Relaxed surfaces of ZnCoP2S6 (P21)

Miller indices refer to the conventional cell with roughly a = 5.9 Å, b = 12.9 Å, c = 5.9 Å, beta = 120.0°. A slab's termination, or an adsorbate's site, needn't be the most stable one. Unless it was free, the lattice is the bulk crystal's, which may come from another functional.

A (010) slab (2 Co, 4 P, 12 S and 2 Zn atoms), relaxed in r2SCAN+rVV10 with the first 8 atoms held:
20
Lattice="5.9193 0 0 2.9598 5.1264 0 0 0 23.5388" pbc="T T F"
P 3.443 2.565 9.666
S 2.439 0.861 10.144
S 5.424 2.544 10.138
S 8.394 4.289 10.143
S 4.465 0.836 13.396
S 1.494 2.586 13.401
S 4.423 4.262 13.395
P 5.434 2.561 13.87
S 4.455 0.866 7.008
S 1.47 2.541 7.01
S 4.414 4.288 7.008
P 3.446 2.565 7.487
Co 6.408 0.853 8.582
Zn 6.409 4.279 8.569
Zn 2.473 0.852 14.966
Co 2.473 4.272 14.966
P 5.432 2.562 16.049
S 6.401 0.84 16.531
S 3.457 2.584 16.529
S 6.439 4.262 16.53
